Relaxed structures from a DFT study of cyclo[CH(O)CH2CHCHCHCH2CH2CH] adsorbed on Cu(111)

They can include metastable forms and reference structures, such as a clean host or a free molecule. Learned potentials proposed many of the starting structures, and made any amorphous part.

A slab (C8Cu64H11O), relaxed in rev-vdW-DF2 with the first 32 atoms held:
84
Lattice="10.2041 0 0 -5.102 8.837 0 0 0 22.5" pbc="T T F"
Cu 1.276 0.736 6
Cu 3.826 0.736 6
Cu 6.378 0.736 6
Cu 8.929 0.736 6
Cu 0 2.946 6
Cu 2.551 2.946 6
Cu 5.102 2.946 6
Cu 7.653 2.946 6
Cu -1.276 5.155 6
Cu 1.275 5.155 6
Cu 3.826 5.155 6
Cu 6.378 5.155 6
Cu -2.551 7.364 6
Cu 0 7.364 6
Cu 2.551 7.364 6
Cu 5.102 7.364 6
Cu 0 0 8.083
Cu 2.551 0 8.083
Cu 5.102 0 8.083
Cu 7.653 0 8.083
Cu -1.276 2.209 8.083
Cu 1.275 2.209 8.083
Cu 3.826 2.209 8.083
Cu 6.378 2.209 8.083
Cu -2.551 4.418 8.083
Cu 0 4.418 8.083
Cu 2.551 4.418 8.083
Cu 5.102 4.418 8.083
Cu -3.827 6.628 8.083
Cu -1.276 6.628 8.083
Cu 1.276 6.628 8.083
Cu 3.826 6.628 8.083
Cu 7.631 1.492 10.129
Cu -1.313 3.708 10.134
Cu 1.245 3.685 10.126
Cu 3.8 3.688 10.134
Cu -0.039 5.916 10.134
Cu 2.523 5.911 10.132
Cu 1.252 8.126 10.128
Cu 0.007 1.469 10.168
Cu 2.526 1.451 10.217
Cu 5.057 1.475 10.158
Cu 6.348 3.724 10.163
Cu -2.596 5.92 10.156
Cu 5.075 5.915 10.163
Cu -3.835 8.113 10.223
Cu -1.308 8.14 10.164
Cu 3.835 8.106 10.17
Cu 6.374 0.765 12.198
Cu 8.876 0.765 12.192
Cu -0.065 2.993 12.162
Cu 2.486 2.998 12.155
Cu 5.067 2.967 12.163
Cu 7.615 2.957 12.192
Cu 3.722 5.146 12.171
Cu -1.315 5.162 12.181
Cu 1.223 5.178 12.19
Cu -2.447 7.408 12.25
Cu 0.033 7.401 12.17
Cu 2.507 7.384 12.19
Cu 6.303 5.124 12.254
Cu 5.02 7.396 12.287
Cu 1.207 0.734 12.36
Cu 3.874 0.784 12.395
O 5.7 6.274 13.779
H -1.943 5.656 14.073
H 2.143 2.453 14.22
C -2.151 6.756 14.153
C 2.321 1.369 14.36
H -0.056 7.053 14.446
C 1.141 0.604 14.514
C 3.703 1.021 14.495
H 0.246 1.229 14.62
H 4.327 1.919 14.596
C -3.57 6.792 14.723
C -0.993 7.278 15
C -4.072 8.136 15.285
C -0.938 8.75 15.428
H 5.065 7.971 15.502
H 6.609 6.091 15.592
H 5.212 0.127 15.697
H -0.92 6.667 15.926
H -3.583 8.278 16.266
H 3.593 0.031 16.367

A slab (C8Cu64H11O), relaxed in rev-vdW-DF2 with the first 32 atoms held:
84
Lattice="10.2041 0 0 -5.102 8.837 0 0 0 22.5" pbc="T T F"
Cu 1.276 0.736 6
Cu 3.826 0.736 6
Cu 6.378 0.736 6
Cu 8.929 0.736 6
Cu 0 2.946 6
Cu 2.551 2.946 6
Cu 5.102 2.946 6
Cu 7.653 2.946 6
Cu -1.276 5.155 6
Cu 1.275 5.155 6
Cu 3.826 5.155 6
Cu 6.378 5.155 6
Cu -2.551 7.364 6
Cu 0 7.364 6
Cu 2.551 7.364 6
Cu 5.102 7.364 6
Cu 0 0 8.083
Cu 2.551 0 8.083
Cu 5.102 0 8.083
Cu 7.653 0 8.083
Cu -1.276 2.209 8.083
Cu 1.275 2.209 8.083
Cu 3.826 2.209 8.083
Cu 6.378 2.209 8.083
Cu -2.551 4.418 8.083
Cu 0 4.418 8.083
Cu 2.551 4.418 8.083
Cu 5.102 4.418 8.083
Cu -3.827 6.628 8.083
Cu -1.276 6.628 8.083
Cu 1.276 6.628 8.083
Cu 3.826 6.628 8.083
Cu -0.038 1.488 10.132
Cu 2.523 1.49 10.133
Cu 1.248 3.703 10.123
Cu 2.532 5.912 10.122
Cu -3.858 8.101 10.131
Cu -1.302 8.108 10.136
Cu 3.795 8.129 10.148
Cu 5.074 1.495 10.157
Cu 7.615 1.5 10.168
Cu -1.316 3.717 10.179
Cu 3.834 3.688 10.161
Cu 6.377 3.685 10.226
Cu -2.582 5.875 10.21
Cu -0.049 5.893 10.152
Cu 5.109 5.884 10.166
Cu 1.249 8.139 10.156
Cu 3.724 0.726 12.175
Cu 6.305 0.696 12.231
Cu 8.903 0.745 12.214
Cu 1.227 0.754 12.202
Cu 0.029 2.962 12.16
Cu 2.501 2.963 12.181
Cu 1.271 5.183 12.167
Cu 3.769 5.185 12.191
Cu -2.612 7.417 12.167
Cu -0.033 7.382 12.157
Cu 2.519 7.373 12.191
Cu 5.052 7.396 12.179
Cu 5.01 2.986 12.26
Cu 7.778 2.961 12.314
Cu -1.258 5.215 12.349
Cu 6.311 5.136 12.353
O 5.65 1.845 13.729
H 8.184 1.121 14.155
C 8.016 2.224 14.23
H -2.619 6.761 14.329
C -2.503 5.665 14.43
H 0.431 3.88 14.475
C 6.43 4.986 14.454
C -1.153 5.291 14.541
H 5.625 5.717 14.615
H -0.492 6.165 14.62
C 6.561 2.328 14.704
C -0.468 4.061 15.098
C 6.145 3.713 15.23
C -1.195 2.728 15.283
H -0.403 1.97 15.413
H 5.056 3.651 15.39
H 6.459 1.64 15.578
H -0.053 4.355 16.084
H 6.596 3.825 16.235
H 8.474 2.757 16.252

A slab (C8Cu64H11O), relaxed in rev-vdW-DF2 with the first 32 atoms held:
84
Lattice="10.2041 0 0 -5.102 8.837 0 0 0 22.5" pbc="T T F"
Cu 1.276 0.736 6
Cu 3.826 0.736 6
Cu 6.378 0.736 6
Cu 8.929 0.736 6
Cu 0 2.946 6
Cu 2.551 2.946 6
Cu 5.102 2.946 6
Cu 7.653 2.946 6
Cu -1.276 5.155 6
Cu 1.275 5.155 6
Cu 3.826 5.155 6
Cu 6.378 5.155 6
Cu -2.551 7.364 6
Cu 0 7.364 6
Cu 2.551 7.364 6
Cu 5.102 7.364 6
Cu 0 0 8.083
Cu 2.551 0 8.083
Cu 5.102 0 8.083
Cu 7.653 0 8.083
Cu -1.276 2.209 8.083
Cu 1.275 2.209 8.083
Cu 3.826 2.209 8.083
Cu 6.378 2.209 8.083
Cu -2.551 4.418 8.083
Cu 0 4.418 8.083
Cu 2.551 4.418 8.083
Cu 5.102 4.418 8.083
Cu -3.827 6.628 8.083
Cu -1.276 6.628 8.083
Cu 1.276 6.628 8.083
Cu 3.826 6.628 8.083
Cu -0.023 1.482 10.148
Cu -1.307 3.683 10.147
Cu 1.257 3.708 10.125
Cu 3.799 3.699 10.12
Cu 6.37 3.675 10.146
Cu -2.572 5.897 10.134
Cu -0.015 5.912 10.134
Cu 5.078 5.914 10.149
Cu -1.29 8.11 10.133
Cu 2.509 1.48 10.169
Cu 5.095 1.47 10.16
Cu 7.608 1.474 10.18
Cu 2.523 5.939 10.17
Cu -3.855 8.127 10.159
Cu 1.28 8.13 10.228
Cu 3.793 8.11 10.174
Cu 5.042 2.999 12.143
Cu 3.773 0.736 12.18
Cu 8.852 0.815 12.165
Cu 0.008 3.01 12.166
Cu 2.524 2.982 12.199
Cu 3.788 5.143 12.182
Cu 6.372 5.142 12.18
Cu -1.299 5.169 12.198
Cu 1.238 5.167 12.196
Cu -0.049 7.349 12.185
Cu 5.1 7.282 12.188
Cu -2.557 7.352 12.167
Cu 1.293 0.81 12.298
Cu 7.663 2.953 12.262
Cu 6.288 0.756 12.399
Cu 2.501 7.358 12.401
O 4.933 8.749 13.531
H 5.586 2.498 14.299
C 6.192 1.582 14.416
C 7.605 1.851 14.354
H 7.78 2.939 14.429
H 3.61 6.529 14.421
H 0.052 7.161 14.42
C 3.041 7.476 14.384
C 5.4 0.439 14.569
H 4.327 0.682 14.573
C 4.081 8.565 14.673
C 8.662 1.093 15.138
C 0.536 7.892 15.11
H -0.653 1.74 15.215
C 1.935 7.371 15.435
H 4.738 8.198 15.494
H 1.799 6.308 15.696
H -0.079 7.816 16.03
H 8.28 0.97 16.171
H 2.277 7.861 16.369

A slab (C8Cu64H11O), relaxed in rev-vdW-DF2 with the first 32 atoms held:
84
Lattice="10.2041 0 0 -5.102 8.837 0 0 0 22.5" pbc="T T F"
Cu 1.276 0.736 6
Cu 3.826 0.736 6
Cu 6.378 0.736 6
Cu 8.929 0.736 6
Cu 0 2.946 6
Cu 2.551 2.946 6
Cu 5.102 2.946 6
Cu 7.653 2.946 6
Cu -1.276 5.155 6
Cu 1.275 5.155 6
Cu 3.826 5.155 6
Cu 6.378 5.155 6
Cu -2.551 7.364 6
Cu 0 7.364 6
Cu 2.551 7.364 6
Cu 5.102 7.364 6
Cu 0 0 8.083
Cu 2.551 0 8.083
Cu 5.102 0 8.083
Cu 7.653 0 8.083
Cu -1.276 2.209 8.083
Cu 1.275 2.209 8.083
Cu 3.826 2.209 8.083
Cu 6.378 2.209 8.083
Cu -2.551 4.418 8.083
Cu 0 4.418 8.083
Cu 2.551 4.418 8.083
Cu 5.102 4.418 8.083
Cu -3.827 6.628 8.083
Cu -1.276 6.628 8.083
Cu 1.276 6.628 8.083
Cu 3.826 6.628 8.083
Cu 5.077 1.49 10.128
Cu 7.629 1.482 10.125
Cu 6.35 3.698 10.132
Cu -2.578 5.906 10.129
Cu -0.019 5.896 10.14
Cu -3.851 8.121 10.121
Cu -1.288 8.11 10.144
Cu 3.796 8.1 10.146
Cu -0.013 1.509 10.151
Cu 2.53 1.527 10.162
Cu -1.274 3.679 10.17
Cu 1.245 3.696 10.248
Cu 3.779 3.71 10.187
Cu 2.5 5.89 10.195
Cu 5.049 5.897 10.151
Cu 1.267 8.094 10.17
Cu 8.884 0.757 12.15
Cu 1.269 0.728 12.151
Cu 3.82 0.742 12.175
Cu 6.344 0.765 12.192
Cu 5.091 2.955 12.19
Cu 7.591 2.954 12.18
Cu -1.368 5.177 12.167
Cu 3.815 5.15 12.248
Cu 6.352 5.172 12.18
Cu -2.576 7.384 12.199
Cu -0.051 7.392 12.214
Cu 2.543 7.435 12.248
Cu 5.134 7.413 12.172
Cu 1.087 5.178 12.315
Cu -0.08 2.92 12.354
Cu 2.56 2.992 12.357
O 3.228 6.289 13.743
C 0.86 5.874 14.243
H 0.673 6.972 14.173
H 1.377 1.338 14.316
C 1.243 2.43 14.425
C -0.117 2.785 14.528
C 2.497 3.131 14.466
H -1.742 4.146 14.538
H -0.761 1.899 14.606
H 3.319 2.417 14.619
C 2.317 5.789 14.714
C -0.815 3.991 15.124
C 2.755 4.41 15.24
C -0.124 5.348 15.293
H 3.841 4.492 15.407
H -0.937 6.085 15.411
H 2.408 6.477 15.589
H -1.18 3.677 16.123
H 2.301 4.29 16.243
H 0.407 5.346 16.265

A slab (C8Cu64H11O), relaxed in rev-vdW-DF2 with the first 32 atoms held:
84
Lattice="10.2041 0 0 -5.102 8.837 0 0 0 22.5" pbc="T T F"
Cu 1.276 0.736 6
Cu 3.826 0.736 6
Cu 6.378 0.736 6
Cu 8.929 0.736 6
Cu 0 2.946 6
Cu 2.551 2.946 6
Cu 5.102 2.946 6
Cu 7.653 2.946 6
Cu -1.276 5.155 6
Cu 1.275 5.155 6
Cu 3.826 5.155 6
Cu 6.378 5.155 6
Cu -2.551 7.364 6
Cu 0 7.364 6
Cu 2.551 7.364 6
Cu 5.102 7.364 6
Cu 0 0 8.083
Cu 2.551 0 8.083
Cu 5.102 0 8.083
Cu 7.653 0 8.083
Cu -1.276 2.209 8.083
Cu 1.275 2.209 8.083
Cu 3.826 2.209 8.083
Cu 6.378 2.209 8.083
Cu -2.551 4.418 8.083
Cu 0 4.418 8.083
Cu 2.551 4.418 8.083
Cu 5.102 4.418 8.083
Cu -3.827 6.628 8.083
Cu -1.276 6.628 8.083
Cu 1.276 6.628 8.083
Cu 3.826 6.628 8.083
Cu -0.042 1.506 10.132
Cu 2.525 1.485 10.133
Cu 5.082 1.492 10.136
Cu 3.809 3.698 10.139
Cu 2.529 5.902 10.133
Cu -3.847 8.108 10.133
Cu 3.791 8.108 10.119
Cu 7.618 1.512 10.15
Cu -1.328 3.7 10.203
Cu 1.233 3.693 10.151
Cu 6.371 3.699 10.21
Cu -2.58 5.895 10.174
Cu -0.032 5.91 10.162
Cu 5.109 5.881 10.167
Cu -1.29 8.105 10.157
Cu 1.23 8.107 10.179
Cu 8.884 0.715 12.137
Cu 1.224 0.78 12.168
Cu 3.791 0.792 12.179
Cu 6.326 0.753 12.191
Cu -0.024 2.963 12.226
Cu 2.523 2.961 12.202
Cu 5.036 2.951 12.204
Cu -1.266 5.136 12.212
Cu 1.287 5.168 12.183
Cu 3.792 5.161 12.189
Cu 2.529 7.365 12.203
Cu 5.038 7.389 12.17
Cu -2.66 7.47 12.166
Cu 0.031 7.42 12.309
Cu 7.578 2.902 12.42
Cu 6.365 5.126 12.362
O -1.509 6.645 13.554
H -0.192 2.25 14.242
C 7.88 2.511 14.443
C 6.69 5.481 14.356
H 5.932 6.291 14.379
H 7.894 1.41 14.478
C -0.958 3.009 14.497
C -2.182 6.157 14.726
C -0.448 4.21 14.927
H 5.102 4.202 14.909
H 0.643 4.293 14.914
C 6.129 4.394 15.264
H -2.426 7.054 15.335
C 6.835 3.023 15.429
H 6.043 2.258 15.479
C -1.183 5.347 15.573
H -0.435 6.067 15.939
H 6.001 4.817 16.284
H 7.324 2.999 16.422
H -1.727 4.987 16.465
